Relaxed structures from a DFT study of Zn on In's site in In2O3 (Ia-3); on the In site with 6 O at a mean 2.19 Å

They can include metastable forms, forms that only their symmetry keeps from distorting, and reference structures, such as a clean host or a free molecule. Many lattices were held, and may come from another functional. Learned potentials proposed many of the starting structures, and made any amorphous part.

A supercell with the defect (63 In, 96 O and 1 Zn atoms, net moment 1 μB), relaxed in HSE06:
160
Lattice="0 -10.157 -10.157 0 -10.157 10.157 -10.157 0 10.157" pbc="T T T"
In -2.199 -10.156 -7.623
In -0.002 -7.623 -7.271
O -0.973 -11.58 -6.446
O -1.424 -8.81 -6.06
In -2.516 -12.349 -5.058
In -0.015 -10.179 -5.07
In 0 -5.08 -5.071
O -1.399 -13.883 -4.073
O -3.663 -8.808 -4.112
O -4.12 -11.579 -3.733
O -1.358 -11.114 -3.683
O -0.972 -6.503 -3.736
Zn -0.001 -12.695 -2.975
In -2.176 -15.21 -2.586
In -2.87 -10.165 -2.552
In -2.195 -5.082 -2.54
In -5.068 -12.689 -2.193
In -0.008 -7.637 -2.2
O -3.66 -14.247 -1.414
O -6.426 -11.128 -1.419
O -1.346 -9.191 -1.411
O -0.84 -13.65 -1.306
O -4.104 -8.737 -1.346
O -0.967 -3.664 -1.344
O -1.42 -16.497 -0.987
O -3.661 -11.492 -0.964
O -1.417 -6.429 -0.974
In -0.002 -20.304 -0.005
In -5.062 -15.235 -0.001
In -2.533 -13.006 0.018
In -7.613 -12.35 -0.003
In -0.034 -10.176 0.011
In -5.082 -10.149 0
In -2.544 -7.963 0.002
In -5.077 -5.083 0
In -2.543 -2.885 -0.003
O -1.428 -1.336 0.948
O -3.648 -16.574 0.965
O -1.437 -11.489 1.012
O -6.503 -8.815 0.972
O -3.654 -6.42 0.971
O -0.977 -18.881 1.331
O -4.105 -13.811 1.345
O -6.05 -11.578 1.348
O -0.975 -8.732 1.35
O -4.107 -3.657 1.348
O -1.339 -14.257 1.41
O -8.815 -11.127 1.412
O -3.739 -9.184 1.427
O -6.418 -6.052 1.427
O -1.342 -4.109 1.412
In 0 -12.696 2.217
In -5.078 -7.618 2.197
In 0 -2.539 2.179
In -2.879 -15.228 2.541
In -7.279 -10.162 2.542
In -2.878 -5.073 2.543
In -2.204 -10.145 2.56
In -5.089 -12.7 2.892
In -5.068 -2.536 2.892
O -4.106 -16.652 3.727
O -1.341 -16.198 3.656
O -6.424 -14.266 3.66
O -9.185 -13.812 3.711
O -3.741 -11.127 3.666
O -8.819 -9.194 3.661
O -6.052 -8.737 3.735
O -4.105 -6.498 3.735
O -1.338 -6.041 3.661
O -6.416 -4.108 3.666
O -3.734 -0.969 3.66
O -0.973 -11.577 3.753
O -3.655 -13.889 4.109
O -6.513 -11.505 4.117
O -1.42 -8.81 4.115
O -8.738 -6.425 4.115
O -3.645 -3.731 4.117
In -2.542 -17.431 5.073
In -10.142 -15.213 5.088
In -5.081 -15.235 5.078
In -7.642 -13.043 5.099
In -2.544 -12.35 5.089
In -5.084 -10.16 5.079
In -0.001 -10.154 5.089
In -7.621 -7.967 5.076
In -2.536 -7.268 5.076
In -5.07 -5.074 5.079
In -7.613 -2.885 5.089
In -5.077 -0.001 5.078
O -6.493 -16.585 6.045
O -3.66 -8.809 6.046
O -6.496 -6.427 6.046
O -1.419 -13.889 6.053
O -8.758 -11.51 6.085
O -6.037 -13.813 6.424
O -4.114 -11.572 6.431
O -9.189 -8.731 6.414
O -0.967 -6.504 6.414
O -6.043 -3.663 6.431
O -6.425 -19.346 6.496
O -3.732 -16.203 6.496
O -8.799 -14.279 6.473
O -1.348 -11.122 6.515
O -6.423 -9.192 6.5
O -3.733 -6.043 6.5
O -8.809 -4.114 6.515
In -5.078 -17.774 7.272
In 0 -12.696 7.277
In -5.078 -7.617 7.265
In -7.286 -15.228 7.604
In -7.98 -10.182 7.57
In -2.891 -10.149 7.62
In -7.265 -5.087 7.62
In -10.149 -17.755 7.956
In -5.089 -12.703 7.964
O -8.811 -16.202 8.746
O -3.731 -14.264 8.739
O -6.498 -11.145 8.743
O -1.353 -9.145 8.731
O -8.804 -6.091 8.731
O -6.053 -16.655 8.81
O -4.119 -8.737 8.814
O -6.038 -6.499 8.813
O -9.19 -1.414 8.813
O -9.317 -11.742 8.853
O -8.74 -18.963 9.183
O -6.496 -13.9 9.193
O -3.689 -11.499 9.186
O -8.737 -8.895 9.17
O -6.469 -3.736 9.186
In -2.539 -7.94 10.147
In -7.619 -7.295 10.148
In -7.614 -17.429 10.159
In -10.123 -15.215 10.166
In -7.622 -12.386 10.177
In -5.096 -10.157 10.156
In -10.154 -5.09 10.151
O -6.509 -8.819 11.123
O -8.729 -3.742 11.105
O -8.72 -13.903 11.169
O -9.183 -16.66 11.506
O -6.051 -11.582 11.502
O -9.18 -6.512 11.488
O -8.818 -11.136 11.568
O -3.74 -9.181 11.569
O -6.417 -6.055 11.569
In -5.078 -7.618 12.35
In -7.953 -15.248 12.717
In -7.277 -10.163 12.698
In -7.957 -5.079 12.69
In -10.155 -7.613 13.044
O -8.816 -9.194 13.813
O -9.185 -13.815 13.91
O -6.051 -8.74 13.884
O -6.502 -11.504 14.266
O -8.732 -6.426 14.253
In -7.616 -7.962 15.231
O -8.738 -11.504 16.21
O -9.185 -8.733 16.579
In -7.963 -10.154 17.774
